Relaxed surfaces of Sc3MgRu2 (P4/mmm)

Miller indices refer to the conventional cell with roughly a = 3.2 Å, c = 10.8 Å. A slab's termination, or an adsorbate's site, needn't be the most stable one. Unless it was free, the lattice is the bulk crystal's, which may come from another functional.

A (001) slab with Ru2Sc3 beyond the crystal's formula (1 Mg, 4 Ru and 6 Sc atoms), relaxed in r2SCAN:
11
Lattice="3.2433 0 0 0 3.2433 0 0 0 31.8262" pbc="T T F"
Sc 0 0 7.46
Ru 1.622 1.622 8.843
Sc 0 0 10.526
Ru 1.622 1.622 12.167
Sc 0 0 13.6
Mg 1.622 1.622 15.913
Sc 0 0 18.226
Ru 1.622 1.622 19.659
Sc 0 0 21.3
Ru 1.622 1.622 22.983
Sc 0 0 24.367

A (001) slab with Mg beyond the crystal's formula (2 Mg, 2 Ru and 3 Sc atoms), relaxed in r2SCAN:
7
Lattice="3.2433 0 0 0 3.2433 0 0 0 25.6778" pbc="T T F"
Mg 1.622 1.622 7.476
Sc 0 0 9.764
Ru 1.622 1.622 11.196
Sc 0 0 12.839
Ru 1.622 1.622 14.482
Sc 0 0 15.914
Mg 1.622 1.622 18.202

A (001) slab with Sc beyond the crystal's formula (1 Mg, 2 Ru and 4 Sc atoms), relaxed in r2SCAN:
7
Lattice="3.2433 0 0 0 3.2433 0 0 0 25.6778" pbc="T T F"
Sc 0 0 7.489
Ru 1.622 1.622 8.949
Sc 0 0 10.514
Mg 1.622 1.622 12.839
Sc 0 0 15.163
Ru 1.622 1.622 16.729
Sc 0 0 18.189

A (001) slab with Mg2Sc beyond the crystal's formula (3 Mg, 2 Ru and 4 Sc atoms), relaxed in r2SCAN:
9
Lattice="3.2433 0 0 0 3.2433 0 0 0 28.9717" pbc="T T F"
Mg 1.622 1.622 6.859
Sc 0 0 9.147
Ru 1.622 1.622 10.672
Sc 0 0 12.186
Mg 1.622 1.622 14.486
Sc 0 0 16.786
Ru 1.622 1.622 18.3
Sc 0 0 19.825
Mg 1.622 1.622 22.113

A (001) slab with Mg2 beyond the crystal's formula (4 Mg, 4 Ru and 6 Sc atoms), relaxed in r2SCAN:
14
Lattice="4.5867 0 0 0 4.5867 0 0 0 25.6778" pbc="T T F"
Mg 0 0 7.525
Sc 2.293 2.293 7.57
Ru 2.293 0 9.043
Ru 0 2.293 9.043
Sc 0 0 10.476
Sc 2.293 2.293 10.537
Mg 2.293 0 12.839
Mg 0 2.293 12.839
Sc 2.293 2.293 15.14
Sc 0 0 15.202
Ru 2.293 0 16.635
Ru 0 2.293 16.635
Sc 2.293 2.293 18.107
Mg 0 0 18.153
